Relaxed structures from a DFT study of H on S's site in free-standing monolayer 2H-MoS2

They can include metastable forms and reference structures, such as a clean host or a free molecule. Learned potentials proposed many of the starting structures, and made any amorphous part.

A slab (HMo36S71, charge -1), relaxed in HSE06:
108
Lattice="18.902 0 0 -9.451 16.3696 0 0 0 19" pbc="T T F"
S -0.009 1.822 7.88
S 3.173 1.812 7.944
S 15.709 1.805 7.924
S -1.581 4.584 7.927
S -7.864 15.453 7.948
S 6.304 1.821 8.005
S 9.446 1.819 8.017
S 12.585 1.816 7.999
S 11.018 4.549 8.017
S 1.583 4.564 7.951
S 4.726 4.553 8.006
S 7.873 4.55 8.022
S 14.167 4.552 7.993
S -3.156 7.289 7.999
S 0.003 7.288 7.998
S 3.152 7.28 8.014
S 6.298 7.279 8.027
S 9.446 7.279 8.028
S 12.595 7.281 8.017
S -4.729 10.008 8.018
S -1.575 10.009 8.014
S 1.576 10.007 8.02
S 4.724 10.004 8.028
S 7.871 10.006 8.027
S 11.021 10.007 8.022
S -6.303 12.731 8.005
S -3.147 12.729 8.012
S 0 12.73 8.019
S 3.145 12.727 8.019
S 6.297 12.728 8.015
S 9.446 12.732 8.007
S 4.711 15.449 7.996
S 7.863 15.443 7.951
S -4.711 15.452 7.988
S -1.571 15.457 8.012
S 1.568 15.456 8.013
Mo -0.009 0.026 9.448
Mo 1.564 2.71 9.443
Mo 17.305 2.728 9.405
Mo 3.149 0.007 9.506
Mo 6.298 -0.001 9.549
Mo 15.761 0.004 9.512
Mo 4.711 2.724 9.536
Mo 14.18 2.722 9.524
Mo 0.004 5.441 9.513
Mo 3.136 5.445 9.543
Mo -3.143 5.453 9.523
Mo -4.727 13.645 9.55
Mo -7.881 13.66 9.537
Mo 7.876 13.661 9.545
Mo 9.449 -0.001 9.563
Mo 12.599 0 9.55
Mo 7.869 2.727 9.563
Mo 11.025 2.728 9.56
Mo 6.294 5.455 9.566
Mo 9.448 5.457 9.57
Mo 12.602 5.456 9.555
Mo -4.725 8.185 9.56
Mo -1.576 8.183 9.551
Mo 1.572 8.183 9.559
Mo 4.72 8.183 9.573
Mo 7.872 8.188 9.576
Mo 11.025 8.188 9.57
Mo -6.304 10.921 9.564
Mo -3.151 10.914 9.563
Mo -0.002 10.912 9.566
Mo 3.147 10.914 9.572
Mo 6.299 10.919 9.573
Mo 9.448 10.922 9.567
Mo -1.577 13.641 9.563
Mo 1.573 13.641 9.566
Mo 4.723 13.643 9.558
H 0.321 1.682 10.424
S 15.818 1.825 11.038
S -1.55 4.476 11.033
S -7.913 15.526 11.047
S 3.084 1.818 11.052
S 6.277 1.817 11.097
S 9.449 1.819 11.109
S 12.62 1.821 11.093
S 1.535 4.475 11.055
S 4.702 4.533 11.095
S 7.868 4.543 11.114
S 11.033 4.545 11.109
S 14.197 4.535 11.078
S -0.005 7.246 11.085
S -3.143 7.255 11.093
S 3.134 7.255 11.106
S 6.293 7.271 11.119
S 9.451 7.276 11.119
S 12.607 7.271 11.109
S -4.727 10.006 11.109
S -1.578 9.995 11.108
S 1.57 9.997 11.114
S 4.722 10.005 11.12
S 7.876 10.014 11.12
S 11.025 10.014 11.114
S -3.158 12.737 11.106
S -0.003 12.733 11.113
S 3.152 12.738 11.114
S -6.312 12.756 11.098
S 6.308 12.756 11.107
S 9.452 12.762 11.096
S -4.747 15.474 11.081
S -1.583 15.463 11.106
S 1.579 15.465 11.108
S 4.744 15.477 11.084
S 7.907 15.532 11.06

A slab (HMo36S71, charge -2, net moment 1 μB), relaxed in r2SCAN+rVV10:
108
Lattice="19.0338 0 0 -9.5169 16.4837 0 0 0 19" pbc="T T F"
S -0.001 1.828 7.852
S 3.224 1.819 7.933
S 15.81 1.818 7.934
S -1.591 4.594 7.95
S 6.36 1.829 8.013
S 9.517 1.83 8.03
S 12.674 1.829 8.013
S 1.589 4.59 7.951
S 4.766 4.58 8.006
S 7.934 4.58 8.033
S 11.099 4.58 8.033
S 14.266 4.58 8.007
S -3.176 7.327 8.015
S 0 7.331 7.999
S 3.175 7.326 8.014
S 6.347 7.331 8.035
S 9.516 7.332 8.042
S 12.686 7.331 8.035
S -4.76 10.074 8.034
S -1.587 10.072 8.025
S 1.586 10.072 8.025
S 4.759 10.074 8.033
S 7.931 10.082 8.038
S 11.101 10.082 8.038
S -6.344 12.825 8.019
S -3.165 12.811 8.023
S 0 12.813 8.026
S 3.164 12.812 8.023
S 6.342 12.824 8.019
S 9.517 12.834 8.019
S -7.911 15.565 7.953
S -4.731 15.553 7.99
S -1.576 15.559 8.02
S 1.576 15.559 8.02
S 4.731 15.553 7.991
S 7.909 15.563 7.952
Mo 1.607 2.693 9.417
Mo 17.427 2.7 9.42
Mo -0.003 0.047 9.459
Mo 3.193 0.015 9.516
Mo 15.842 0.013 9.517
Mo 4.751 2.736 9.546
Mo 14.282 2.736 9.546
Mo -3.161 5.478 9.545
Mo -0.001 5.474 9.522
Mo 3.16 5.477 9.544
Mo 7.93 2.743 9.583
Mo 11.104 2.743 9.583
Mo 6.341 5.491 9.579
Mo 9.516 5.495 9.592
Mo 12.692 5.491 9.579
Mo -4.754 8.239 9.584
Mo -1.581 8.234 9.569
Mo 1.581 8.234 9.568
Mo 4.752 8.238 9.584
Mo 7.929 8.249 9.594
Mo 11.104 8.249 9.594
Mo -6.344 11 9.587
Mo -3.169 10.987 9.584
Mo 0 10.983 9.582
Mo 3.168 10.987 9.584
Mo 6.343 11 9.586
Mo 9.516 11.009 9.586
Mo -4.751 13.74 9.568
Mo -1.583 13.731 9.58
Mo 1.583 13.731 9.58
Mo 4.75 13.739 9.568
Mo -7.932 13.769 9.556
Mo 7.93 13.767 9.556
Mo -3.166 16.476 9.565
Mo 0 16.478 9.581
Mo 3.166 16.476 9.565
H -0.024 1.9 10.35
S -1.555 4.477 11.05
S 1.553 4.472 11.047
S 3.101 1.824 11.076
S 6.324 1.824 11.122
S 9.517 1.826 11.138
S 12.709 1.824 11.122
S 15.932 1.824 11.075
S 4.733 4.561 11.108
S 7.922 4.574 11.14
S 11.111 4.574 11.14
S 14.3 4.56 11.109
S -3.155 7.299 11.123
S 0 7.283 11.105
S 3.153 7.297 11.123
S 6.336 7.321 11.14
S 9.516 7.33 11.148
S 12.697 7.321 11.14
S -4.756 10.074 11.14
S -1.584 10.059 11.135
S 1.583 10.058 11.134
S 4.755 10.073 11.14
S 7.93 10.091 11.144
S 11.102 10.091 11.144
S -3.174 12.822 11.134
S 0 12.815 11.137
S 3.174 12.822 11.135
S -6.352 12.854 11.125
S 6.351 12.852 11.126
S 9.517 12.87 11.119
S -4.772 15.581 11.104
S -1.591 15.565 11.132
S 1.59 15.565 11.133
S 4.772 15.581 11.105
S -7.96 15.663 11.07
S 7.959 15.66 11.072

A slab (HMo36S71, charge -2, net moment 3 μB), relaxed in r2SCAN+rVV10:
108
Lattice="19.0338 0 0 -9.5169 16.4837 0 0 0 19" pbc="T T F"
S 0.002 1.832 7.86
S 3.193 1.827 7.948
S 15.842 1.826 7.945
S -1.591 4.597 7.947
S 1.593 4.597 7.949
S 7.918 15.554 7.95
S 6.347 1.833 8.016
S 9.518 1.832 8.03
S 12.688 1.833 8.014
S 4.761 4.579 8.011
S 7.933 4.579 8.032
S 11.102 4.579 8.031
S 14.275 4.579 8.009
S -3.174 7.329 8.014
S 0.001 7.337 8.001
S 3.177 7.33 8.014
S 6.345 7.327 8.032
S 9.518 7.325 8.038
S 12.691 7.327 8.032
S -4.758 10.071 8.03
S -1.586 10.077 8.023
S 1.587 10.077 8.023
S 4.76 10.071 8.03
S 7.932 10.074 8.033
S 11.104 10.073 8.033
S -6.344 12.818 8.017
S -3.17 12.818 8.024
S 0.001 12.819 8.026
S 3.171 12.818 8.023
S 6.345 12.817 8.015
S 9.518 12.818 8.011
S -7.917 15.555 7.951
S -4.747 15.56 8.001
S -1.581 15.568 8.023
S 1.582 15.567 8.022
S 4.748 15.56 7.999
Mo 0 0.031 9.444
Mo -1.564 2.731 9.44
Mo 1.565 2.731 9.443
Mo 3.161 0.009 9.522
Mo 15.873 0.009 9.521
Mo 14.297 2.74 9.548
Mo -3.155 5.482 9.548
Mo 0 5.477 9.522
Mo 3.158 5.484 9.549
Mo 7.936 13.756 9.55
Mo 6.34 -0.001 9.567
Mo 9.518 -0.001 9.579
Mo 12.695 -0.001 9.565
Mo 4.739 2.741 9.55
Mo 7.925 2.745 9.58
Mo 11.111 2.745 9.579
Mo 6.339 5.49 9.578
Mo 9.518 5.492 9.587
Mo 12.697 5.49 9.577
Mo -4.752 8.236 9.58
Mo -1.585 8.237 9.566
Mo 1.587 8.237 9.566
Mo 4.753 8.238 9.58
Mo 7.93 8.242 9.588
Mo 11.106 8.242 9.588
Mo -6.344 10.996 9.581
Mo -3.171 10.988 9.579
Mo 0 10.988 9.577
Mo 3.173 10.989 9.579
Mo 6.345 10.996 9.58
Mo 9.518 10.998 9.579
Mo -4.761 13.74 9.567
Mo -1.586 13.737 9.578
Mo 1.587 13.737 9.577
Mo 4.763 13.739 9.566
Mo -7.936 13.757 9.551
H -0.008 1.832 10.371
S 3.09 1.833 11.069
S 6.317 1.83 11.119
S 9.519 1.83 11.132
S 12.719 1.83 11.118
S 15.945 1.832 11.067
S -1.544 4.503 11.065
S 1.546 4.504 11.066
S 4.732 4.564 11.111
S 7.924 4.575 11.135
S 11.112 4.574 11.135
S 14.304 4.563 11.11
S -3.157 7.302 11.12
S 0.001 7.293 11.101
S 3.159 7.304 11.12
S 6.336 7.321 11.135
S 9.518 7.324 11.14
S 12.7 7.32 11.135
S -4.756 10.072 11.133
S -1.583 10.065 11.128
S 1.584 10.065 11.128
S 4.758 10.073 11.133
S 7.933 10.084 11.135
S 11.103 10.083 11.135
S -6.356 12.845 11.12
S -3.179 12.826 11.128
S 0.001 12.819 11.13
S 3.18 12.827 11.127
S 6.357 12.845 11.119
S 9.517 12.851 11.113
S -7.974 15.642 11.066
S -4.785 15.583 11.103
S -1.592 15.572 11.128
S 1.594 15.571 11.127
S 4.786 15.582 11.101
S 7.974 15.641 11.065

A slab (HMo36S71, charge -2, net moment 1 μB), relaxed in HSE06:
108
Lattice="18.902 0 0 -9.451 16.3696 0 0 0 19" pbc="T T F"
S 0.001 1.814 7.859
S 3.208 1.802 7.942
S 15.698 1.804 7.942
S 6.317 1.815 8.025
S 9.451 1.817 8.041
S 12.585 1.816 8.023
S 4.731 4.546 8.02
S 7.877 4.547 8.044
S 11.019 4.549 8.042
S -1.582 4.58 7.952
S 1.573 4.554 7.966
S 14.164 4.552 8.014
S -3.155 7.283 8.023
S 0.001 7.283 8.011
S 3.152 7.275 8.025
S 6.301 7.278 8.046
S 12.597 7.282 8.043
S -4.725 10.006 8.043
S -1.572 10.004 8.035
S 1.577 10.003 8.036
S 4.727 10.003 8.044
S 7.877 10.01 8.048
S 11.025 10.011 8.047
S -6.296 12.733 8.029
S -3.137 12.722 8.033
S 0.005 12.725 8.038
S 3.147 12.724 8.036
S 6.299 12.734 8.028
S 9.452 12.743 8.027
S -7.845 15.448 7.957
S -4.688 15.441 7.999
S 4.704 15.449 8.007
S -1.56 15.451 8.031
S 1.57 15.452 8.033
S 7.858 15.46 7.964
S 9.449 7.281 8.052
Mo 1.598 2.654 9.425
Mo 17.304 2.706 9.411
Mo 0.027 0.041 9.453
Mo 3.181 0.005 9.517
Mo 15.739 0.019 9.522
Mo 14.18 2.721 9.546
Mo -3.143 5.446 9.544
Mo -0.011 5.438 9.524
Mo 3.137 5.439 9.547
Mo 4.719 2.714 9.552
Mo 7.876 2.724 9.586
Mo 11.027 2.726 9.585
Mo 6.296 5.452 9.583
Mo 9.449 5.457 9.594
Mo 12.602 5.456 9.579
Mo -4.722 8.184 9.585
Mo -1.571 8.18 9.57
Mo 1.572 8.177 9.572
Mo 4.719 8.18 9.587
Mo 7.874 8.191 9.596
Mo 11.026 8.192 9.595
Mo -6.299 10.923 9.588
Mo -3.144 10.91 9.586
Mo 0.003 10.908 9.585
Mo 3.149 10.911 9.587
Mo 6.301 10.923 9.588
Mo 9.452 10.931 9.587
Mo -4.713 13.641 9.569
Mo -1.568 13.635 9.583
Mo 1.576 13.637 9.585
Mo 4.723 13.645 9.572
Mo -7.872 13.67 9.557
Mo 7.877 13.67 9.555
Mo -3.139 16.361 9.568
Mo 0.004 16.364 9.585
Mo 3.147 16.365 9.569
H -0.111 1.919 10.341
S 1.541 4.436 11.037
S -1.551 4.456 11.046
S 3.083 1.798 11.076
S 6.281 1.81 11.117
S 9.453 1.814 11.133
S 12.623 1.815 11.116
S 15.823 1.825 11.061
S 4.697 4.528 11.104
S 7.867 4.542 11.135
S 11.033 4.544 11.133
S 14.198 4.533 11.1
S -0.001 7.234 11.099
S 3.132 7.244 11.117
S -3.135 7.25 11.115
S 6.291 7.27 11.135
S 9.45 7.279 11.141
S 12.608 7.272 11.133
S -4.722 10.005 11.133
S -1.571 9.99 11.129
S 1.575 9.989 11.129
S 4.724 10.003 11.134
S 7.877 10.021 11.137
S 11.026 10.021 11.137
S -3.149 12.732 11.128
S 0.004 12.726 11.133
S 3.157 12.734 11.13
S -6.306 12.762 11.118
S 6.312 12.763 11.12
S 9.452 12.779 11.111
S -4.731 15.468 11.099
S -1.575 15.457 11.128
S 1.583 15.459 11.129
S 4.745 15.477 11.1
S -7.891 15.551 11.069
S 7.92 15.551 11.056

A slab (HMo36S71, charge +1), relaxed in HSE06:
108
Lattice="18.902 0 0 -9.451 16.3696 0 0 0 19" pbc="T T F"
S 0.002 1.818 7.894
S 3.144 1.844 7.949
S 15.762 1.844 7.95
S -1.592 4.525 7.95
S 1.595 4.526 7.949
S -7.901 15.453 7.949
S 7.904 15.453 7.949
S 6.3 1.826 7.993
S 9.453 1.824 8.001
S 12.606 1.827 7.994
S 4.733 4.549 7.994
S 7.88 4.549 8.005
S 11.027 4.549 8.006
S 14.174 4.549 7.995
S -3.155 7.267 7.994
S 0.001 7.267 7.98
S 3.158 7.267 7.992
S 6.307 7.274 8.004
S 9.453 7.274 8.009
S 12.6 7.273 8.006
S -4.729 9.999 8.001
S -1.577 9.999 7.992
S 1.58 9.999 7.991
S 4.733 9.999 7.999
S 7.88 9.999 8.004
S 11.026 9.999 8.005
S -6.307 12.728 7.993
S -3.153 12.73 7.992
S 0.002 12.731 7.992
S 3.157 12.73 7.991
S 6.311 12.729 7.992
S 9.453 12.725 7.994
S -4.729 15.462 7.98
S -1.575 15.463 7.992
S 1.579 15.464 7.992
S 4.733 15.463 7.98
Mo 0.002 0.038 9.469
Mo 3.117 0.019 9.499
Mo 6.292 0.005 9.534
Mo 9.453 0.001 9.542
Mo 12.614 0.005 9.534
Mo 15.79 0.02 9.5
Mo -1.538 2.707 9.471
Mo 1.543 2.707 9.469
Mo 4.71 2.728 9.535
Mo 7.873 2.729 9.549
Mo 11.033 2.729 9.55
Mo 14.197 2.728 9.537
Mo -3.14 5.439 9.537
Mo 0.002 5.414 9.499
Mo 3.144 5.439 9.535
Mo -4.723 8.178 9.549
Mo -1.574 8.171 9.534
Mo 1.577 8.171 9.533
Mo 4.727 8.178 9.548
Mo -6.303 10.915 9.549
Mo -3.151 10.91 9.542
Mo 0.002 10.907 9.537
Mo 3.154 10.911 9.541
Mo 6.307 10.915 9.548
Mo -4.734 13.646 9.534
Mo -1.577 13.642 9.538
Mo 1.581 13.642 9.537
Mo 4.738 13.646 9.533
Mo -7.884 13.655 9.536
Mo 7.888 13.655 9.535
Mo 6.3 5.454 9.551
Mo 9.453 5.455 9.557
Mo 12.606 5.454 9.553
Mo 7.878 8.184 9.556
Mo 11.028 8.184 9.557
Mo 9.453 10.915 9.551
H 0.003 1.817 10.459
S 3.085 1.818 11.049
S 1.544 4.487 11.049
S -7.908 15.517 11.049
S 7.912 15.517 11.049
S 6.285 1.816 11.087
S 9.453 1.816 11.094
S 12.621 1.816 11.088
S 15.821 1.818 11.05
S -1.539 4.487 11.05
S 4.716 4.54 11.091
S 7.874 4.543 11.102
S 11.032 4.543 11.103
S 14.19 4.539 11.093
S 0.002 7.236 11.065
S -3.138 7.26 11.088
S 3.142 7.26 11.086
S 6.298 7.273 11.101
S 9.452 7.274 11.106
S 12.607 7.273 11.103
S -4.722 10.003 11.094
S -1.571 9.993 11.084
S 1.576 9.993 11.083
S 4.726 10.003 11.093
S 7.877 10.007 11.101
S 11.028 10.007 11.102
S -6.307 12.747 11.087
S -3.155 12.737 11.084
S 0.002 12.731 11.083
S 3.159 12.737 11.083
S 6.31 12.746 11.086
S 9.453 12.744 11.091
S -4.757 15.478 11.065
S -1.582 15.462 11.084
S 1.586 15.462 11.084
S 4.761 15.478 11.065

A slab (HMo36S71, net moment 1 μB), relaxed in HSE06:
108
Lattice="18.902 0 0 -9.451 16.3696 0 0 0 19" pbc="T T F"
S -0.009 1.824 7.886
S 3.148 1.837 7.948
S 15.713 1.809 7.913
S -1.586 4.586 7.913
S -7.893 15.453 7.948
S 6.297 1.826 7.997
S 9.443 1.822 8.002
S 12.585 1.818 7.984
S 1.585 4.528 7.967
S 4.724 4.55 8.005
S 7.869 4.552 8.011
S 11.015 4.551 8.001
S 14.163 4.555 7.975
S -3.158 7.29 7.984
S 0.006 7.28 7.988
S 3.153 7.267 8.011
S 6.298 7.277 8.02
S 9.443 7.28 8.016
S 12.592 7.283 8.001
S -4.732 10.009 8.002
S -1.574 10.006 7.999
S 1.58 10.002 8.009
S 4.729 10.002 8.021
S 7.873 10.006 8.021
S 11.019 10.007 8.012
S -6.309 12.732 7.997
S -3.15 12.73 7.995
S 0.003 12.73 8.003
S 3.154 12.728 8.009
S 6.309 12.734 8.011
S 9.448 12.732 8.005
S -4.719 15.456 7.976
S -1.573 15.46 7.995
S 1.573 15.458 7.998
S 4.724 15.453 7.988
S 7.897 15.461 7.967
Mo 17.304 2.741 9.393
Mo 3.132 0.011 9.498
Mo 6.295 0.002 9.536
Mo 9.449 0.001 9.546
Mo 12.605 0.005 9.537
Mo 15.773 0.014 9.505
Mo 0.043 0.052 9.475
Mo 1.552 2.664 9.475
Mo 4.706 2.723 9.541
Mo 11.024 2.729 9.545
Mo 14.179 2.727 9.51
Mo -0.001 5.431 9.505
Mo 3.138 5.435 9.546
Mo -3.148 5.455 9.51
Mo 12.599 5.458 9.54
Mo -4.727 8.186 9.545
Mo -1.577 8.179 9.537
Mo 1.573 8.177 9.55
Mo -3.152 10.914 9.546
Mo -4.731 13.645 9.536
Mo -1.577 13.642 9.544
Mo 4.731 13.647 9.55
Mo -7.881 13.661 9.541
Mo 7.888 13.663 9.547
Mo 7.868 2.729 9.552
Mo 6.294 5.453 9.562
Mo 9.447 5.457 9.559
Mo 4.721 8.179 9.567
Mo 7.872 8.187 9.569
Mo 11.023 8.188 9.559
Mo -6.305 10.92 9.552
Mo -0.001 10.911 9.551
Mo 3.151 10.913 9.561
Mo 6.303 10.92 9.567
Mo 9.45 10.921 9.562
Mo 1.577 13.643 9.551
H 0.227 1.688 10.474
S 15.814 1.838 11.026
S -1.561 4.483 11.026
S 1.531 4.467 11.048
S 7.923 15.539 11.048
S 3.093 1.799 11.063
S 6.282 1.814 11.09
S 9.45 1.818 11.095
S 12.619 1.824 11.079
S 4.708 4.533 11.1
S 7.871 4.542 11.106
S 11.032 4.545 11.096
S 14.191 4.539 11.065
S -0.007 7.241 11.074
S -3.146 7.257 11.079
S 3.134 7.254 11.102
S 6.295 7.27 11.114
S 9.452 7.275 11.11
S 12.606 7.271 11.096
S -4.725 10.005 11.095
S -1.578 9.995 11.092
S 1.57 9.996 11.101
S 4.723 10.005 11.112
S 7.877 10.011 11.114
S 11.028 10.01 11.107
S -3.157 12.737 11.089
S -0.003 12.734 11.095
S 3.154 12.74 11.101
S -6.305 12.75 11.09
S 6.311 12.757 11.102
S 9.454 12.754 11.1
S -7.888 15.52 11.062
S -4.749 15.474 11.067
S -1.583 15.463 11.089
S 1.582 15.467 11.092
S 4.751 15.483 11.074

A slab (HMo36S71, charge -1, net moment 2 μB), relaxed in HSE06:
108
Lattice="18.902 0 0 -9.451 16.3696 0 0 0 19" pbc="T T F"
S 0.002 1.818 7.867
S 3.175 1.81 7.955
S 6.308 1.818 8.02
S 9.453 1.818 8.034
S 12.598 1.817 8.019
S 15.73 1.809 7.954
S 4.731 4.548 8.015
S 7.879 4.546 8.035
S 11.027 4.546 8.035
S 14.175 4.548 8.014
S -1.578 4.57 7.954
S 1.583 4.57 7.954
S -3.151 7.279 8.019
S 0.002 7.291 8.006
S 3.155 7.279 8.02
S 6.304 7.275 8.036
S 9.453 7.274 8.041
S 12.603 7.275 8.035
S -4.724 10.002 8.034
S -1.574 10.008 8.028
S 1.578 10.008 8.028
S 4.728 10.002 8.035
S 7.877 10.001 8.036
S 11.029 10.001 8.036
S -6.296 12.726 8.02
S -3.144 12.728 8.028
S 0.002 12.731 8.032
S 3.148 12.727 8.028
S 6.3 12.725 8.02
S 9.453 12.726 8.015
S -7.856 15.443 7.955
S 7.859 15.442 7.954
S -4.71 15.451 8.007
S -1.569 15.457 8.028
S 1.572 15.457 8.028
S 4.713 15.45 8.006
Mo 0.001 0.019 9.44
Mo -1.556 2.717 9.439
Mo 1.56 2.718 9.441
Mo 3.143 0.004 9.522
Mo 15.762 0.003 9.522
Mo 4.712 2.721 9.548
Mo 14.194 2.721 9.547
Mo -3.135 5.445 9.547
Mo 0.003 5.446 9.522
Mo 3.14 5.445 9.548
Mo -7.877 13.656 9.548
Mo 7.88 13.656 9.548
Mo 7.874 2.725 9.579
Mo 11.033 2.725 9.578
Mo 6.298 5.452 9.576
Mo 9.453 5.454 9.586
Mo 12.609 5.452 9.576
Mo -4.72 8.181 9.578
Mo -1.572 8.182 9.565
Mo 1.576 8.183 9.566
Mo 4.724 8.181 9.579
Mo 7.877 8.184 9.586
Mo 11.03 8.184 9.586
Mo -6.299 10.917 9.579
Mo -3.147 10.913 9.579
Mo 0.002 10.912 9.578
Mo 3.151 10.913 9.579
Mo 6.303 10.916 9.579
Mo 9.453 10.918 9.576
Mo -4.724 13.642 9.566
Mo -1.574 13.64 9.578
Mo 1.577 13.64 9.578
Mo 4.727 13.642 9.566
Mo -3.15 16.368 9.566
Mo 0.002 16.367 9.579
Mo 3.154 16.368 9.565
H 0.004 1.816 10.363
S 3.073 1.82 11.058
S 6.278 1.817 11.112
S 9.453 1.816 11.125
S 12.629 1.816 11.111
S 15.832 1.819 11.058
S -1.535 4.477 11.058
S 1.539 4.478 11.058
S 4.703 4.532 11.103
S 7.87 4.542 11.128
S 11.037 4.542 11.127
S 14.204 4.531 11.102
S 0.002 7.247 11.096
S -3.135 7.253 11.111
S 3.139 7.253 11.112
S 6.295 7.269 11.128
S 9.453 7.274 11.133
S 12.611 7.269 11.127
S -4.722 10.003 11.126
S -1.572 9.995 11.122
S 1.576 9.995 11.122
S 4.726 10.003 11.126
S 7.879 10.011 11.128
S 11.028 10.011 11.128
S -3.154 12.736 11.122
S 0.002 12.731 11.125
S 3.158 12.736 11.122
S -6.31 12.753 11.112
S 6.314 12.753 11.112
S 9.453 12.759 11.104
S -7.916 15.527 11.058
S -4.747 15.473 11.096
S -1.58 15.462 11.122
S 1.584 15.462 11.122
S 4.751 15.472 11.096
S 7.918 15.526 11.058

A slab (HMo36S71, charge -2, net moment 1 μB), relaxed in HSE06:
108
Lattice="18.902 0 0 -9.451 16.3696 0 0 0 19" pbc="T T F"
S 0.001 1.814 7.858
S 3.209 1.803 7.943
S 15.696 1.804 7.942
S 6.318 1.816 8.026
S 9.451 1.817 8.042
S 12.584 1.816 8.023
S 4.733 4.548 8.019
S 7.879 4.548 8.044
S 11.021 4.549 8.043
S -1.579 4.572 7.957
S 1.576 4.561 7.963
S 14.165 4.551 8.015
S -3.154 7.281 8.024
S 0 7.282 8.012
S 3.153 7.277 8.025
S 6.302 7.28 8.046
S 12.598 7.282 8.044
S -4.726 10.006 8.044
S -1.573 10.004 8.036
S 1.576 10.003 8.037
S 4.726 10.004 8.045
S 7.876 10.012 8.048
S 11.025 10.012 8.047
S -6.297 12.734 8.03
S -3.14 12.723 8.035
S 0.002 12.724 8.039
S 3.144 12.724 8.036
S 6.298 12.735 8.03
S 9.452 12.745 8.029
S -4.692 15.444 8.003
S 4.699 15.447 8.005
S -7.848 15.453 7.961
S -1.562 15.451 8.033
S 1.567 15.451 8.033
S 7.854 15.458 7.963
S 9.45 7.282 8.052
Mo 1.6 2.667 9.42
Mo 17.303 2.689 9.415
Mo 0.011 0.043 9.456
Mo 3.177 0.011 9.519
Mo 15.733 0.017 9.521
Mo 14.18 2.719 9.547
Mo -3.142 5.444 9.545
Mo -0.005 5.437 9.524
Mo 3.139 5.441 9.547
Mo 4.721 2.716 9.551
Mo 7.876 2.725 9.587
Mo 11.027 2.726 9.585
Mo 6.297 5.454 9.583
Mo 9.45 5.458 9.594
Mo 12.603 5.455 9.58
Mo -4.721 8.183 9.585
Mo -1.571 8.178 9.571
Mo 1.572 8.177 9.572
Mo 4.72 8.181 9.588
Mo 7.874 8.192 9.596
Mo 11.027 8.193 9.595
Mo -6.299 10.924 9.588
Mo -3.146 10.91 9.587
Mo 0.001 10.907 9.586
Mo 3.148 10.911 9.588
Mo 6.3 10.924 9.589
Mo 9.451 10.932 9.588
Mo -4.716 13.643 9.571
Mo -1.57 13.636 9.585
Mo 1.574 13.636 9.585
Mo 4.72 13.644 9.573
Mo -7.873 13.672 9.558
Mo 7.875 13.671 9.557
Mo -3.14 16.362 9.569
Mo 0.002 16.364 9.586
Mo 3.144 16.364 9.569
H -0.053 1.917 10.337
S -1.549 4.45 11.043
S 1.544 4.44 11.04
S 3.082 1.807 11.074
S 6.282 1.812 11.118
S 9.452 1.814 11.133
S 12.622 1.814 11.116
S 15.821 1.818 11.066
S 4.699 4.53 11.104
S 7.868 4.543 11.135
S 11.034 4.544 11.134
S 14.199 4.532 11.101
S -3.135 7.248 11.116
S -0.001 7.233 11.1
S 3.133 7.245 11.118
S 6.292 7.271 11.135
S 9.451 7.28 11.142
S 12.609 7.272 11.133
S -4.723 10.004 11.133
S -1.572 9.989 11.13
S 1.573 9.989 11.13
S 4.724 10.004 11.135
S 7.877 10.021 11.138
S 11.026 10.022 11.137
S -3.151 12.733 11.13
S 0.002 12.726 11.134
S 3.154 12.734 11.13
S -6.308 12.763 11.119
S 6.31 12.764 11.12
S 9.451 12.78 11.112
S -4.735 15.471 11.101
S -1.577 15.457 11.129
S 1.581 15.458 11.129
S 4.741 15.475 11.101
S -7.898 15.552 11.066
S 7.91 15.552 11.061
